Relaxed point defects in CdCa2O3 (C2/c)

Each is one defect in a periodic cell, named by the atoms that it adds and removes. Nearby atoms may have rearranged, and its site needn't be the most stable one. Unless it was free, the lattice is the bulk crystal's, which may come from another functional.

La in place of one Ca atom (Ca39Cd20LaO60, charge +1), relaxed in r2SCAN:
120
Lattice="-3.8737 -10.0986 -5.5109 -3.8737 10.0986 -5.5109 10.6541 5.0493 -5.5124" pbc="T T T"
Cd 2.425 5.87 -15.157
O 3.374 0.847 -13.787
O 0.486 2.524 -13.779
O 3.402 4.199 -13.778
O 3.392 7.575 -13.776
Cd 4.354 -0.837 -12.413
Ca 1.445 0.841 -12.402
Ca -1.452 2.5 -12.402
Ca 4.327 2.501 -12.446
Cd 1.447 4.222 -12.405
Ca 4.349 5.905 -12.412
Ca 1.446 7.55 -12.397
Cd 4.366 9.262 -12.39
O 5.328 -2.524 -11.024
O -3.403 -0.851 -11.027
O 2.407 -0.854 -11.032
O -0.471 0.848 -11.019
O 5.343 0.839 -11.036
O -6.278 0.852 -11.016
O -3.387 2.526 -11.025
O 2.429 2.518 -11.018
O -0.492 4.197 -11.028
O 5.286 4.216 -11.043
O 2.428 5.905 -11.022
O 5.325 7.576 -11.025
O 2.409 9.245 -11.02
O 5.344 10.945 -11.014
Ca -2.42 -2.502 -9.652
Ca -5.326 -0.844 -9.651
Cd -2.419 0.83 -9.656
Ca 3.326 4.235 -9.651
Ca 3.391 -5.893 -9.638
Cd 0.484 -4.22 -9.637
Ca 3.386 -2.503 -9.64
Ca 6.297 -0.896 -9.644
Ca 0.479 -0.849 -9.648
Cd 3.34 0.798 -9.642
Ca -5.319 2.546 -9.649
Ca 0.478 2.543 -9.646
La 6.295 2.563 -9.646
Ca -2.411 4.2 -9.647
Cd 0.473 5.88 -9.644
Cd 6.296 5.937 -9.646
Ca 3.387 7.6 -9.64
Ca 0.481 9.249 -9.633
Ca 6.295 9.259 -9.645
Cd 3.39 10.924 -9.636
Ca 6.296 12.646 -9.646
O 1.47 -5.898 -8.263
O -1.462 -4.2 -8.276
O 4.348 -4.197 -8.274
O -4.355 -2.521 -8.257
O 1.457 -2.523 -8.268
O -1.432 -0.852 -8.269
O 4.375 -0.837 -8.267
O 1.432 0.848 -8.268
O 7.249 0.841 -8.254
O -4.374 0.854 -8.276
O -1.453 2.52 -8.268
O 4.337 2.526 -8.252
O -4.339 4.195 -8.26
O 1.457 4.198 -8.258
O -1.468 5.898 -8.273
O 4.354 5.883 -8.276
O 1.452 7.57 -8.265
O 7.265 7.575 -8.266
O -1.441 9.246 -8.259
O 4.372 9.245 -8.261
O 1.441 10.948 -8.274
O 7.307 4.216 -8.247
Ca -3.38 -7.598 -6.89
Cd -0.477 -5.881 -6.893
Ca -3.374 -4.233 -6.936
Ca 2.427 -4.207 -6.89
Ca -0.467 -2.549 -6.9
Cd -3.37 -0.798 -6.943
Cd 2.42 -0.83 -6.885
Ca -0.485 0.844 -6.892
Ca -3.386 2.503 -6.891
Ca 2.405 2.499 -6.879
Cd -0.489 4.222 -6.889
Ca -3.382 5.892 -6.889
Ca 2.417 5.895 -6.887
Ca 8.243 5.905 -6.878
Ca -0.485 7.548 -6.888
Ca 5.323 7.552 -6.887
Cd 2.419 9.271 -6.889
Ca -0.479 10.942 -6.89
Ca 5.312 0.816 -6.839
Ca 8.266 2.502 -6.842
Cd 5.309 4.253 -6.837
O -2.435 -5.887 -5.509
O 0.508 -4.201 -5.513
O -2.399 -2.523 -5.525
O 3.389 -2.523 -5.511
O 0.479 -0.849 -5.518
O -2.418 0.834 -5.502
O 3.4 0.849 -5.499
O 0.481 2.52 -5.51
O 6.294 2.53 -5.522
O -2.437 4.196 -5.517
O 3.371 4.198 -5.514
O 9.193 4.2 -5.513
O 0.497 5.898 -5.506
O 6.313 5.904 -5.503
O -2.421 7.572 -5.51
O 3.39 7.57 -5.513
Cd -1.4 -4.252 -4.137
Ca 1.46 -2.505 -4.135
Ca -1.388 -0.813 -4.126
Cd 1.464 0.831 -4.128
Ca 4.36 2.55 -4.127
Ca -1.45 2.551 -4.137
Ca 1.455 4.2 -4.14
Cd -1.452 5.874 -4.142
O -0.491 -2.531 -2.761
O -0.49 0.857 -2.754
O 2.426 2.527 -2.754
O -0.47 4.195 -2.757
Cd 0.494 -0.827 -1.373

La in place of one Ca atom (Ca19Cd10LaO30, charge +1), loosely relaxed in HSE06:
60
Lattice="-7.7486 0 5.5121 -6.7792 -5.0493 -5.5106 6.7792 -5.0493 5.5106" pbc="T T T"
O -6.259 -5.886 -2.751
Cd -2.416 -5.884 -1.386
Ca -5.321 -4.198 -1.371
Ca -2.453 -2.548 -1.43
Ca -5.296 -7.595 -1.337
Cd -8.245 -5.849 -1.331
O -1.454 -7.572 -0.008
O -10.174 -5.892 -0.01
O -4.361 -5.901 -0.005
O -7.248 -4.198 0.008
O -1.429 -4.204 -0.011
O -4.344 -2.528 0.006
O -1.485 -0.841 -0.015
Cd -0.481 -9.213 1.372
Ca -9.199 -7.553 1.373
Ca -3.385 -7.551 1.388
Ca -12.042 -5.865 1.377
Ca -6.296 -5.899 1.372
Ca -0.482 -5.938 1.372
Cd -9.192 -4.21 1.376
Cd -3.433 -4.25 1.378
Ca -6.294 -2.503 1.374
La -0.479 -2.492 1.377
Ca -3.451 -0.812 1.372
O -2.412 -9.265 2.744
O -5.326 -7.576 2.75
O -8.225 -5.899 2.75
O -11.143 -4.203 2.746
O -5.334 -4.208 2.744
O 0.492 -7.572 2.753
O -2.402 -5.888 2.751
O 0.472 -4.209 2.755
O -8.225 -2.519 2.769
O -2.426 -2.524 2.756
O -5.318 -0.843 2.759
Ca -4.354 -9.249 4.128
Ca -7.26 -7.597 4.124
Ca -1.45 -7.599 4.135
Cd -4.355 -5.887 4.128
Cd 1.455 -5.886 4.137
Ca -7.244 -4.239 4.082
Ca 4.36 -4.199 4.12
Ca -4.354 -2.55 4.13
Cd -7.244 -0.798 4.081
Ca -1.463 -4.234 4.175
O -6.296 -9.263 5.516
O -3.385 -7.577 5.506
O -6.306 -5.889 5.509
O -0.49 -5.899 5.508
O -3.376 -4.209 5.513
O 2.431 -4.198 5.512
O -6.285 -2.525 5.5
O -0.485 -2.518 5.495
Ca -5.322 -7.55 6.874
Ca -2.418 -5.902 6.888
Cd -5.277 -4.248 6.882
Cd 0.48 -4.212 6.883
O -4.351 -5.897 8.266
O -1.464 -4.198 8.252
O -4.367 -2.528 8.258

La in place of one Ca atom (Ca19Cd10LaO30, atomic moments summing to 0.6 μB), loosely relaxed in HSE06:
60
Lattice="-7.7486 0 5.5121 -6.7792 -5.0493 -5.5106 6.7792 -5.0493 5.5106" pbc="T T T"
O -6.234 -5.902 -2.756
O -3.402 -4.198 -2.762
Cd -2.411 -5.885 -1.385
Ca -5.316 -4.204 -1.374
Ca -2.444 -2.554 -1.427
Ca -5.289 -7.604 -1.339
Cd -8.243 -5.851 -1.329
O -1.45 -7.576 -0.014
O -10.185 -5.906 -0.007
O -4.373 -5.913 -0.003
O -7.226 -4.195 0.002
O -1.404 -4.2 -0.013
O -4.341 -2.532 0.004
O -1.501 -0.855 -0.01
Cd -0.474 -9.213 1.372
Ca -9.189 -7.556 1.372
Ca -3.378 -7.55 1.388
Ca -12.039 -5.865 1.379
Ca -6.291 -5.904 1.369
Ca -0.476 -5.948 1.37
Cd -3.431 -4.256 1.376
Cd -9.184 -4.214 1.375
Ca -6.291 -2.503 1.371
La -0.472 -2.484 1.37
Ca -3.444 -0.813 1.365
O -2.424 -9.263 2.75
O -5.319 -7.581 2.749
O -8.204 -5.908 2.745
O -2.383 -5.896 2.748
O -5.344 -4.205 2.748
O 0.499 -7.576 2.755
O 0.456 -4.207 2.759
O -8.221 -2.524 2.765
O -2.419 -2.53 2.753
O -5.298 -0.854 2.753
Ca -4.348 -9.253 4.129
Ca -7.253 -7.605 4.123
Ca -1.443 -7.604 4.134
Cd -4.349 -5.892 4.127
Cd 1.459 -5.886 4.134
Ca -7.243 -4.241 4.084
Ca 4.363 -4.208 4.12
Ca -4.347 -2.557 4.128
Cd -7.237 -0.802 4.08
Ca -1.456 -4.24 4.178
O -6.269 -9.259 5.509
O -3.38 -7.58 5.507
O -6.316 -5.901 5.507
O -0.499 -5.911 5.511
O -3.356 -4.204 5.509
O 2.452 -4.192 5.511
O -6.275 -2.531 5.501
O -0.477 -2.523 5.494
Ca -5.322 -7.55 6.871
Ca -2.41 -5.903 6.888
Cd -5.269 -4.254 6.878
Cd 0.482 -4.215 6.882
O -4.332 -5.909 8.259
O -1.473 -4.197 8.259
O -4.357 -2.531 8.258
